Relaxed point defects in SnTaO3 (C2)

Each is one defect in a periodic cell, named by the atoms that it adds and removes. Nearby atoms may have rearranged, and its site needn't be the most stable one. Unless it was free, the lattice is the bulk crystal's, which may come from another functional.

One interstitial Ag atom (AgO36Sn12Ta12, charge +3), loosely relaxed in HSE06:
61
Lattice="6.9173 0 -6.8711 6.3394 -4.5923 6.8472 -5.3027 -9.1845 0.0096" pbc="T T T"
Sn 4.127 -4.579 -6.709
O 1.869 -8.907 -4.617
O 4.596 -8.137 -4.562
O 7.16 -3.542 -4.615
O 1.373 -6.117 -4.508
O 4.501 -4.395 -4.489
O 4.081 -1.666 -4.461
Ta 8.79 -3.124 -3.596
Ta 3.599 -0.056 -3.551
Ta 3.471 -9.267 -3.476
Ta 6.152 -7.817 -3.434
Ta 0.88 -7.672 -3.376
Ta 6.14 -4.704 -3.398
Ta 0.846 -4.583 -3.324
Ta 3.533 -3.149 -3.19
O 10.355 -3.451 -2.504
O 2.962 -10.833 -2.328
O 5.071 -9.02 -2.262
O -0.186 -8.912 -2.269
O 7.695 -8.182 -2.304
O 2.445 -8.066 -2.33
O 5.674 -6.276 -2.265
O 7.779 -4.387 -2.335
O 0.352 -6.165 -2.201
O 5.126 -3.572 -2.203
O 3.05 -1.558 -2.165
O 2.432 -4.32 -1.992
Sn -2.688 -9.57 -0.427
Sn 10.507 -6.153 -0.121
Sn 7.94 -4.52 -0.088
Sn 2.724 -10.758 -0.04
Sn 7.889 -10.678 0.031
Sn 5.287 -9.196 -0.04
Sn 0.191 -9.132 0.021
Sn 5.488 -6.27 0.006
Sn 2.68 -5.301 0.041
Sn 7.687 -13.608 0.06
Sn -0.155 -6.231 0.055
Ag -0.165 -3.157 0.056
O 2.952 -4.353 2.052
O 2.273 -1.598 2.196
O 5.656 -12.615 2.285
O 2.429 -10.825 2.317
O 0.317 -9 2.251
O -0.282 -6.256 2.304
O 5.027 -6.217 2.265
O 8.307 -4.344 2.251
O 5.685 -3.488 2.293
O 5.619 -8.93 2.352
O 2.957 -8.078 2.356
O 8.316 -8.036 2.518
Ta 4.544 -4.611 3.339
Ta 1.905 -12.364 3.459
Ta 1.914 -9.269 3.463
Ta 4.507 -7.724 3.464
O 3.468 -12.838 4.642
O 1.455 -10.85 4.634
O 6.098 -7.992 4.631
O 3.986 -6.154 4.563
O 6.089 -4.372 4.584
O 3.484 -8.943 4.655

One interstitial Ag atom (AgO36Sn12Ta12, charge +2, atomic moments summing to 0.5 μB), relaxed in HSE06:
61
Lattice="6.9173 0 -6.8711 6.3394 -4.5923 6.8472 -5.3027 -9.1845 0.0096" pbc="T T T"
O 1.866 -8.959 -4.616
O 1.327 -6.197 -4.575
O 4.519 -4.346 -4.585
O 3.962 -1.605 -4.605
O 4.538 -8.055 -4.538
O 7.202 -3.473 -4.514
Ta 3.47 -9.217 -3.448
Ta 0.817 -7.73 -3.42
Ta 6.107 -7.714 -3.428
Ta 0.814 -4.628 -3.429
Ta 6.117 -4.619 -3.434
Ta 3.445 -3.123 -3.431
Ta 8.77 -3.132 -3.403
O 2.975 -10.779 -2.263
O -0.257 -8.954 -2.26
O 5.069 -8.954 -2.26
O 2.386 -8.089 -2.326
O 7.688 -8.051 -2.339
O 0.312 -6.2 -2.271
O 5.592 -6.183 -2.28
O 2.414 -4.36 -2.253
O 10.347 -3.501 -2.329
O 5.046 -3.441 -2.308
O 2.951 -1.587 -2.3
O 7.71 -4.362 -2.222
Sn 7.916 -13.722 -0.006
Sn 7.993 -10.742 -0.01
Sn 2.659 -10.511 -0.005
Sn 5.376 -9.19 -0.021
Sn 10.571 -9.167 -0.033
Sn -0.195 -9.073 0.013
Sn 5.129 -6.215 -0.022
Sn 10.677 -6.183 -0.024
Sn -0.037 -6.073 -0.007
Sn 7.915 -4.918 -0.019
Sn 2.564 -4.545 0.025
Ag 5.51 -2.984 -0.042
Sn 2.563 -1.537 -0.016
O 5.557 -8.96 2.228
O 8.203 -4.344 2.168
O 5.595 -12.66 2.299
O -2.946 -10.798 2.298
O 2.336 -10.77 2.25
O 0.225 -8.95 2.254
O 2.92 -8.082 2.313
O 8.22 -8.051 2.319
O -0.296 -6.179 2.293
O 4.984 -6.204 2.255
O 2.89 -4.358 2.253
O 5.552 -3.464 2.277
Ta 1.854 -12.31 3.393
Ta 1.829 -9.209 3.423
Ta 4.496 -7.745 3.409
Ta 4.491 -4.638 3.418
Ta 9.805 -4.615 3.366
O 3.422 -12.645 4.472
O 6.064 -8.087 4.518
O 6.107 -4.359 4.549
O 1.342 -10.792 4.559
O 3.44 -8.959 4.598
O 4.006 -6.206 4.563

One interstitial Ag atom (AgO36Sn12Ta12, charge +1), relaxed in HSE06:
61
Lattice="6.9173 0 -6.8711 6.3394 -4.5923 6.8472 -5.3027 -9.1845 0.0096" pbc="T T T"
O 1.851 -8.968 -4.609
O 1.323 -6.196 -4.573
O 4.508 -4.363 -4.599
O 7.188 -3.477 -4.554
O 3.968 -1.605 -4.593
O 4.529 -8.057 -4.534
Ta 6.118 -4.629 -3.454
Ta 3.463 -0.03 -3.45
Ta 3.458 -9.213 -3.439
Ta 0.808 -7.727 -3.428
Ta 6.107 -7.729 -3.435
Ta 0.805 -4.625 -3.427
Ta 3.442 -3.133 -3.448
Ta 8.76 -3.131 -3.447
O 2.944 -10.79 -2.293
O -0.238 -8.969 -2.265
O 5.064 -8.969 -2.266
O 2.386 -8.062 -2.339
O 7.686 -8.068 -2.343
O 0.289 -6.198 -2.283
O 5.598 -6.192 -2.298
O 2.416 -4.375 -2.269
O 7.711 -4.372 -2.279
O 5.047 -3.452 -2.332
O 10.332 -3.481 -2.347
O 2.95 -1.606 -2.3
Sn 7.901 -13.737 0.005
Sn 2.706 -10.729 0.002
Sn 7.964 -10.729 -0.009
Sn 5.325 -9.177 -0.014
Sn 10.575 -9.16 -0.034
Sn -0.036 -9.124 0.003
Sn 5.305 -6.156 -0.01
Sn 10.613 -6.154 -0.022
Sn -0.033 -6.111 -0.007
Sn 2.61 -4.578 0.004
Sn 7.976 -4.6 -0.022
Ag 5.327 -2.9 -0.018
Sn 2.594 -1.518 -0.014
O 5.542 -8.967 2.24
O 2.893 -4.369 2.245
O 8.188 -4.372 2.24
O 5.571 -12.655 2.311
O -2.945 -10.788 2.288
O 2.349 -10.794 2.277
O 0.232 -8.965 2.255
O 2.912 -8.066 2.32
O 8.209 -8.052 2.313
O -0.294 -6.198 2.282
O 5.006 -6.197 2.27
O 5.555 -3.453 2.306
Ta 1.855 -12.32 3.438
Ta 1.838 -9.217 3.42
Ta 4.492 -7.735 3.41
Ta 4.484 -4.633 3.423
O 3.431 -12.648 4.517
O 6.068 -8.068 4.516
O 1.339 -10.79 4.575
O 3.449 -8.969 4.589
O 3.98 -6.201 4.558
O 6.095 -4.369 4.57
